Relaxed structures: R-3m CdCN2(01-12) on Cmc21 Zn2PN3(100)

4 cells of CdCN2(01-12) on 3 of Zn2PN3(100), with [01-1-1] along [010]; the film is strained by +4.5% and +3.1% in the plane and −4.0% along its normal. The learned potential PET-MAD placed the film on the substrate, for up to three pairs of terminations. DFT then relaxed up to 6 Å on each side of the interface, with the rest of the substrate held and the rest of the film rigid, and the same atoms of each slab alone.

The strained slab of R-3m CdCN2(01-12) alone (28 C, 28 Cd and 56 N atoms), relaxed in r2SCAN+rVV10:
112
Lattice="0 5.4378 0 -14.7597 0 0 0 0 30.24" pbc="T T F"
N -11.862 3.951 6.821
N -8.172 3.951 6.821
N -4.482 3.951 6.821
N -0.792 3.951 6.821
C -11.862 5.151 7.046
C -8.172 5.151 7.046
C -4.482 5.151 7.046
C -0.792 5.151 7.046
Cd -13.707 2.516 7.131
Cd -10.017 2.516 7.131
Cd -6.327 2.516 7.131
Cd -2.637 2.516 7.131
N -11.862 0.935 7.305
N -8.172 0.936 7.305
N -4.482 0.936 7.305
N -0.792 0.935 7.305
N -13.706 2.597 9.434
N -10.016 2.597 9.434
N -6.326 2.597 9.434
N -2.636 2.597 9.434
Cd -11.861 1.061 9.693
Cd -8.171 1.061 9.693
Cd -4.481 1.061 9.693
Cd -0.791 1.061 9.693
C -13.706 3.783 9.758
C -10.016 3.783 9.758
C -6.326 3.783 9.758
C -2.636 3.783 9.758
N -13.706 4.971 10.08
N -10.016 4.971 10.08
N -6.326 4.971 10.08
N -2.636 4.971 10.08
N -11.859 1.285 11.996
N -8.169 1.285 11.996
N -4.479 1.285 11.996
N -0.789 1.285 11.996
C -11.86 2.448 12.41
C -8.17 2.448 12.41
C -4.48 2.448 12.41
C -0.79 2.448 12.41
Cd -13.704 5.168 12.411
Cd -10.014 5.168 12.411
Cd -6.324 5.168 12.411
Cd -2.635 5.168 12.411
N -11.861 3.61 12.824
N -8.171 3.61 12.824
N -4.481 3.61 12.824
N -0.791 3.61 12.824
N -13.704 0.065 14.705
N -10.014 0.065 14.705
N -6.324 0.065 14.705
N -2.634 0.065 14.705
C -13.705 1.227 15.12
C -10.015 1.227 15.12
C -6.325 1.227 15.12
C -2.635 1.227 15.12
Cd -11.859 3.947 15.12
Cd -8.169 3.947 15.12
Cd -4.479 3.947 15.12
Cd -0.79 3.947 15.12
N -13.706 2.39 15.534
N -10.016 2.39 15.534
N -6.326 2.39 15.534
N -2.636 2.39 15.534
N -11.859 4.282 17.414
N -8.169 4.282 17.414
N -4.479 4.282 17.414
N -0.789 4.282 17.414
C -11.86 0.007 17.829
C -8.17 0.007 17.829
C -4.48 0.007 17.829
C -0.79 0.007 17.829
Cd -13.704 2.726 17.829
Cd -10.014 2.726 17.829
Cd -6.324 2.726 17.829
Cd -2.635 2.726 17.829
N -11.861 1.169 18.243
N -8.171 1.169 18.243
N -4.481 1.169 18.243
N -0.791 1.169 18.243
N -13.702 2.933 20.155
N -10.012 2.933 20.155
N -6.323 2.933 20.155
N -2.633 2.933 20.155
C -13.705 4.12 20.477
C -10.015 4.12 20.477
C -6.325 4.12 20.477
C -2.635 4.12 20.477
Cd -11.861 1.401 20.561
Cd -8.171 1.401 20.561
Cd -4.481 1.401 20.561
Cd -0.791 1.401 20.561
N -13.706 5.306 20.794
N -10.016 5.306 20.794
N -6.326 5.306 20.794
N -2.636 5.306 20.794
N -11.856 1.509 22.958
N -8.166 1.509 22.958
N -4.477 1.509 22.958
N -0.787 1.509 22.958
Cd -13.701 5.374 23.128
Cd -10.011 5.374 23.128
Cd -6.321 5.374 23.128
Cd -2.631 5.374 23.128
C -11.856 2.733 23.207
C -8.166 2.733 23.207
C -4.476 2.733 23.207
C -0.786 2.733 23.207
N -11.857 3.933 23.421
N -8.167 3.933 23.421
N -4.477 3.933 23.421
N -0.787 3.933 23.421
